Relaxed surfaces of TaHf2Si2 (P4/mbm)

Miller indices refer to the conventional cell with roughly a = 6.8 Å, c = 3.6 Å. A slab's termination, or an adsorbate's site, needn't be the most stable one. Unless it was free, the lattice is the bulk crystal's, which may come from another functional.

A (211) slab (40 Hf, 40 Si and 20 Ta atoms), relaxed in r2SCAN:
100
Lattice="10.0505 0 0 -4.5943 14.4834 0 0 0 26.7451" pbc="T T F"
Ta 0.453 0.136 7.929
Si 3.295 3.009 8.329
Si 7.231 6.667 8.292
Si 6.023 10.218 8.312
Si -0.088 13.891 8.26
Hf -0.176 6.218 8.436
Hf 2.571 13.469 8.423
Si 8.312 1.479 8.703
Hf 4.968 5.255 8.712
Hf -2.349 12.445 8.68
Ta 7.835 4.113 8.828
Si 0.947 8.749 8.792
Hf 3.285 10.133 8.814
Ta 0.568 11.356 8.841
Si 4.941 12.324 8.824
Hf 0.543 2.909 8.857
Si 2.212 5.033 8.898
Hf 5.56 1.847 9.149
Hf -1.761 9.081 9.165
Ta 2.633 0.838 9.681
Ta 5.531 8.133 9.839
Hf 2.611 7.131 10.517
Hf 5.327 14.34 10.631
Si 7.196 0.314 10.725
Si -0.115 7.565 10.731
Si 6.059 3.906 10.753
Si -1.26 11.14 10.757
Ta 0.439 4.929 11.013
Hf 7.647 6.19 10.977
Ta 3.153 12.156 10.997
Hf 0.31 13.432 10.969
Hf 3.31 3.685 11.085
Hf 6.024 10.936 11.074
Si 1.039 2.299 11.341
Si 4.892 5.961 11.31
Si 3.768 9.539 11.305
Si -2.414 13.184 11.326
Hf 8.327 2.7 11.438
Hf 1.003 9.944 11.444
Ta 5.456 1.742 12.211
Ta -1.87 8.978 12.211
Hf 2.606 0.746 12.985
Hf 5.323 7.987 12.981
Si -0.136 1.143 13.099
Si -1.291 4.766 13.069
Si 2.589 8.372 13.067
Si 1.432 12.007 13.07
Hf 0.312 7.014 13.299
Hf 3.038 14.253 13.309
Hf 6.006 4.555 13.446
Ta 3.159 5.784 13.373
Hf -1.314 11.799 13.436
Ta 5.887 13.026 13.373
Si 6.454 10.425 13.646
Si 3.729 3.197 13.678
Si 7.609 6.803 13.676
Si 0.292 14.045 13.675
Hf 0.995 3.582 13.764
Hf 3.712 10.822 13.76
Ta 8.188 2.591 14.535
Ta 0.862 9.827 14.534
Hf 5.315 1.625 15.301
Hf -2.009 8.869 15.307
Si 2.55 2.03 15.44
Si 1.425 5.608 15.435
Si 5.279 9.269 15.404
Si 4.138 12.867 15.42
Hf 0.294 0.632 15.671
Ta 5.879 6.64 15.732
Hf 3.008 7.884 15.66
Ta -1.429 13.896 15.748
Hf -1.329 5.378 15.769
Hf 1.413 12.62 15.776
Si 7.577 0.429 15.988
Si 6.433 4.004 16.014
Si 0.258 7.662 15.993
Si -0.878 11.255 16.02
Hf -3.603 11.712 16.114
Hf 3.707 4.437 16.229
Ta 0.787 3.436 16.906
Ta 3.685 10.731 17.064
Hf 8.079 2.487 17.58
Hf 0.758 9.722 17.596
Si 4.106 6.535 17.847
Ta 5.75 0.212 17.904
Hf 3.033 1.436 17.931
Ta -1.517 7.455 17.918
Hf 5.775 8.659 17.888
Si -3.217 13.728 17.921
Si 5.371 2.82 17.953
Hf 1.35 6.314 18.034
Si -1.994 10.09 18.042
Hf 4.073 13.607 18.065
Hf 6.494 5.351 18.309
Hf -0.847 12.583 18.322
Si 0.295 1.351 18.433
Si 3.023 8.56 18.416
Si -0.913 4.902 18.453
Si 1.811 12.161 18.485
Ta 5.864 11.433 18.816

A (211) slab (20 Hf, 20 Si and 10 Ta atoms), relaxed in r2SCAN with the first 17 atoms held:
50
Lattice="7.7385 0 0 -3.5431 9.4052 0 0 0 25.982" pbc="T T F"
Ta 2.424 6.744 11.435
Hf 4.355 4.418 12.198
Si 4.944 1.707 12.32
Si -1.582 8.766 12.315
Hf 7.02 0.052 12.55
Ta -0.56 3.165 12.609
Hf -0.4 6.277 12.669
Si 1.675 4.623 12.899
Si 4.658 6.969 12.904
Hf 2.265 1.911 13.021
Ta 0.652 8.991 13.784
Hf 2.583 6.666 14.547
Si 0.189 1.609 14.664
Si 3.173 3.955 14.669
Hf 5.248 2.3 14.899
Ta 5.407 5.413 14.958
Hf -2.172 8.525 15.018
Si 4.928 6.665 7.529
Si 2.016 4.271 7.56
Hf -3.34 9.301 7.676
Hf -0.693 5.032 7.943
Si 5.183 0.04 8.026
Hf 3.091 1.758 8.06
Si 0.5 2.536 8.142
Ta -0.667 8.167 8.081
Hf 2.279 6.793 8.399
Ta 4.154 4.554 9.073
Hf 6.115 2.173 9.756
Si 0.172 6.537 9.983
Si 3.123 8.876 9.968
Ta 1.213 0.914 10.248
Hf -2.52 7.223 10.217
Hf 1.36 4.041 10.325
Si -1.332 4.727 10.542
Si 3.453 2.408 10.554
Hf 0.501 9.081 10.681
Si 2.878 9.199 15.236
Si -0.068 6.868 15.252
Hf 0.475 4.168 15.354
Ta 2.356 1.927 16.31
Hf 0.778 8.928 16.842
Hf 3.581 4.616 17.148
Si 6.199 3.808 17.157
Ta 3.717 7.596 17.162
Hf -0.469 1.267 17.304
Si 1.422 6.233 17.287
Hf -1.325 6.432 17.558
Si 4.616 2.055 17.655
Si -1.861 9.074 17.72
Ta 0.938 3.717 18.059

A (201) slab (20 Hf, 20 Si and 10 Ta atoms), relaxed in r2SCAN:
50
Lattice="6.7952 0 0 0 10.0505 0 0 0 26.2704" pbc="T T F"
Si 5.873 1.042 7.441
Si 4.32 6.068 7.441
Hf 4.58 3.297 7.882
Hf 5.613 8.323 7.882
Ta 3.443 0.577 8.311
Ta 6.749 5.602 8.311
Hf 1.19 2.622 8.543
Hf 2.207 7.647 8.543
Si 2.51 4.942 8.592
Si 0.888 9.967 8.592
Si 5.956 3.781 10.026
Si 4.237 8.806 10.026
Hf 5.64 1.003 10.275
Hf 4.553 6.028 10.275
Ta 3.394 3.16 10.601
Ta 0.004 8.185 10.601
Hf 2.177 0.316 11.007
Hf 1.22 5.341 11.007
Si 0.854 2.606 11.265
Si 2.543 7.631 11.265
Si 4.246 1.441 12.504
Si 5.946 6.466 12.504
Hf 5.617 3.716 12.766
Hf 4.576 8.741 12.766
Ta 0 0.862 13.135
Ta 3.398 5.887 13.135
Hf 2.219 3.033 13.505
Hf 1.178 8.058 13.505
Si 2.549 0.283 13.767
Si 0.849 5.308 13.767
Si 4.252 4.143 15.005
Si 5.941 9.168 15.005
Hf 4.618 1.408 15.264
Hf 5.575 6.433 15.264
Ta 6.792 3.589 15.67
Ta 3.401 8.614 15.67
Hf 1.155 0.72 15.995
Hf 2.243 5.746 15.995
Si 2.558 2.968 16.245
Si 0.839 7.993 16.245
Si 5.907 1.807 17.679
Hf 4.588 4.127 17.727
Si 4.285 6.832 17.679
Hf 5.605 9.152 17.727
Ta 3.352 1.147 17.96
Ta 0.046 6.172 17.96
Hf 1.182 3.451 18.389
Hf 2.215 8.477 18.389
Si 0.923 0.681 18.829
Si 2.475 5.706 18.829

A (111) slab (32 Hf, 32 Si and 16 Ta atoms), relaxed in r2SCAN:
80
Lattice="9.6099 0 0 0 12.1321 0 0 0 26.7314" pbc="T T F"
Si 6.04 6.434 7.543
Si 8.375 6.434 7.543
Hf 2.402 2.945 8.119
Hf 7.207 8.87 8.07
Si 7.207 11.613 8.146
Si 2.402 5.578 8.215
Ta 0.053 4.627 9.032
Ta 4.752 4.627 9.032
Hf 0.679 7.569 8.987
Hf 4.126 7.569 8.987
Hf 5.49 1.455 9.06
Hf 8.925 1.455 9.06
Ta 4.87 10.689 9.089
Ta 9.545 10.689 9.089
Si 2.402 9.716 9.391
Si 7.207 3.581 9.455
Hf 2.402 0.226 9.994
Hf 7.207 6.23 10.067
Si 1.192 2.666 10.462
Si 3.613 2.666 10.462
Si 5.999 8.718 10.463
Si 8.415 8.718 10.463
Hf 2.402 5.119 10.915
Hf 7.207 11.191 10.881
Si 7.207 1.725 11.146
Si 2.402 7.791 11.13
Ta 0.003 0.725 11.884
Ta 4.801 0.725 11.884
Hf 5.542 3.761 11.914
Hf 8.873 3.761 11.914
Ta 4.809 6.794 11.904
Ta 9.606 6.794 11.904
Hf 0.735 9.839 11.879
Hf 4.07 9.839 11.879
Si 2.402 11.914 12.613
Si 7.207 5.833 12.661
Hf 2.402 2.428 12.941
Hf 7.207 8.487 12.949
Si 1.192 4.878 13.374
Si 3.613 4.878 13.374
Si 5.997 10.942 13.357
Si 8.418 10.942 13.357
Hf 7.207 1.26 13.79
Hf 2.402 7.333 13.782
Si 7.207 3.906 14.119
Si 2.402 9.987 14.071
Ta 4.808 2.963 14.848
Ta 9.606 2.963 14.848
Ta 0.004 9.026 14.828
Ta 4.801 9.026 14.828
Hf 0.737 12.059 14.817
Hf 4.068 12.059 14.817
Hf 5.54 5.98 14.852
Hf 8.875 5.98 14.852
Si 2.402 1.963 15.586
Si 7.207 8.029 15.601
Hf 7.207 10.701 15.816
Hf 2.402 4.629 15.85
Si 5.997 1.022 16.269
Si 8.418 1.022 16.269
Si 1.194 7.102 16.268
Si 3.611 7.102 16.268
Hf 7.207 3.462 16.737
Hf 2.402 9.59 16.665
Si 2.402 0.107 17.276
Si 7.207 6.104 17.34
Ta 0.065 5.131 17.643
Ta 4.74 5.131 17.643
Hf 0.685 2.232 17.671
Hf 4.12 2.232 17.671
Hf 5.484 8.251 17.744
Hf 8.931 8.251 17.744
Ta 4.857 11.193 17.7
Ta 9.557 11.193 17.7
Si 7.207 10.241 18.516
Hf 7.207 0.742 18.613
Si 2.402 4.207 18.585
Hf 2.402 6.95 18.662
Si 1.235 9.386 19.189
Si 3.57 9.386 19.189

A (221) slab (24 Hf, 24 Si and 12 Ta atoms), relaxed in r2SCAN:
60
Lattice="9.6099 0 0 4.805 8.8275 0 0 0 27.0923" pbc="T T F"
Si 12.08 6.753 7.407
Hf 8.831 0.09 7.795
Hf 2.438 4.277 8.26
Si 1.227 1.799 8.419
Si 3.633 1.764 8.468
Ta 4.753 6.302 8.634
Ta 9.747 6.427 8.662
Hf 7.118 8.189 8.989
Si 7.272 5.503 9.19
Si 7.161 1.248 9.449
Hf 8.931 3.316 9.561
Hf 5.48 3.373 9.566
Hf 12.026 7.413 10.136
Ta 4.779 0.433 10.417
Ta 9.613 0.487 10.527
Si 10.797 4.936 10.537
Si 3.612 4.935 10.572
Hf 2.402 2.453 10.923
Si 7.22 4.265 11.489
Hf 8.878 6.459 11.514
Si 7.219 8.679 11.545
Hf 5.55 6.449 11.55
Hf 7.212 1.662 12.128
Ta 4.809 3.598 12.535
Ta 9.613 3.595 12.526
Si 10.793 8.03 12.546
Si 13.214 8.017 12.553
Hf 12 5.556 12.966
Hf 0.727 0.73 13.531
Si 2.396 2.946 13.532
Hf 4.078 0.742 13.561
Si 7.214 7.353 13.561
Hf 7.22 4.744 14.126
Si 6.006 2.282 14.539
Si 8.427 2.269 14.547
Ta 4.801 6.701 14.557
Ta 9.607 6.704 14.566
Hf 12.008 8.637 14.964
Si 2.391 1.62 15.547
Hf 4.059 3.85 15.542
Hf 10.342 3.84 15.578
Si 12 6.034 15.603
Hf 7.208 7.846 16.17
Si 5.998 5.364 16.521
Ta 4.801 0.985 16.566
Si 8.423 5.363 16.555
Ta 9.636 1.039 16.675
Hf 7.194 2.886 16.956
Hf 4.129 6.926 17.527
Hf 10.289 6.983 17.531
Si 7.253 0.224 17.643
Si 11.948 4.796 17.903
Hf 2.492 2.111 18.103
Ta 9.473 3.872 18.43
Ta 4.857 3.997 18.459
Si 5.977 8.535 18.625
Si 8.382 8.501 18.673
Hf 7.172 6.022 18.833
Hf 5.584 1.381 19.297
Si 7.14 3.546 19.685
